Relaxed point defects in Sc2ZnSe4 (P63mc)

Each is one defect in a periodic cell, named by the atoms that it adds and removes. Nearby atoms may have rearranged, and its site needn't be the most stable one. Unless it was free, the lattice is the bulk crystal's, which may come from another functional.

One Se vacancy (Sc24Se47Zn12), relaxed in r2SCAN:
83
Lattice="0 0 12.7111 11.6623 6.7332 0 -11.6623 6.7332 0" pbc="T T T"
Sc -3.89 2.267 0.068
Sc -7.761 8.97 0.083
Sc -0.02 8.969 0.068
Zn -3.885 6.732 0.614
Zn 3.892 6.736 0.602
Zn 0 13.462 0.602
Se 1.935 1.117 1.645
Se -0.021 4.501 1.642
Se 3.888 4.499 1.645
Se 1.945 7.863 1.635
Se 5.829 7.855 1.64
Se 9.713 7.851 1.635
Se 0 11.225 1.64
Se -7.743 4.507 1.66
Se -3.88 4.494 1.664
Se -5.812 7.845 1.683
Se -1.944 7.847 1.664
Se -3.887 11.186 1.66
Sc -0.017 2.255 3.111
Sc 1.927 5.622 3.111
Sc 5.857 5.601 3.144
Sc 3.895 9.007 3.144
Sc -1.965 12.324 3.144
Sc 1.966 12.328 3.144
Sc -5.789 5.616 3.213
Sc -1.955 5.618 3.185
Sc -3.87 8.939 3.213
Se -0.001 0.006 4.564
Se 3.882 6.732 4.564
Se 1.902 3.391 4.718
Se -3.846 6.71 4.715
Se -1.824 3.426 4.818
Se 5.937 3.432 4.787
Se -7.778 6.61 4.787
Se 0.009 6.6 4.818
Se 7.779 6.604 4.791
Se 5.737 10.139 4.793
Se -2.024 10.162 4.793
Se 2.058 10.162 4.791
Zn -7.714 8.943 5.531
Zn 0.02 8.986 5.51
Zn 7.778 8.957 5.51
Sc 0.154 4.4 6.331
Sc -7.741 4.503 6.472
Sc -3.882 11.186 6.472
Zn -0.015 0.024 6.953
Zn 3.859 6.735 6.953
Zn -3.266 6.375 7.25
Se -3.886 2.29 7.989
Se -0.007 2.273 8.008
Se 3.867 2.257 7.995
Se -9.744 5.63 7.999
Se -5.823 5.632 7.975
Se 1.916 5.603 8.008
Se 5.803 5.624 7.999
Se 9.716 5.644 8.007
Se -3.901 8.96 7.975
Se -0.039 8.954 7.989
Se 3.858 8.964 8.007
Sc -5.837 7.859 9.443
Sc 1.959 1.135 9.516
Sc -1.977 1.163 9.501
Sc -4.005 4.503 9.495
Sc 3.884 4.47 9.516
Sc 1.892 7.865 9.501
Sc 5.829 7.867 9.486
Sc -2.014 7.951 9.495
Sc -0.01 11.219 9.486
Se -0.019 0.01 10.925
Se -3.888 6.734 10.924
Se 3.87 6.745 10.925
Se -2.069 3.37 11.085
Se -0.065 6.841 11.085
Se -7.773 6.854 11.133
Se 7.763 6.865 11.134
Se -5.934 10.038 11.133
Se 1.824 10.045 11.134
Se -1.867 10.066 11.139
Se 5.899 10.051 11.139
Se 2.038 3.313 11.154
Zn -7.804 4.505 11.895
Zn -0.013 4.497 11.879
Zn 7.746 4.506 11.895
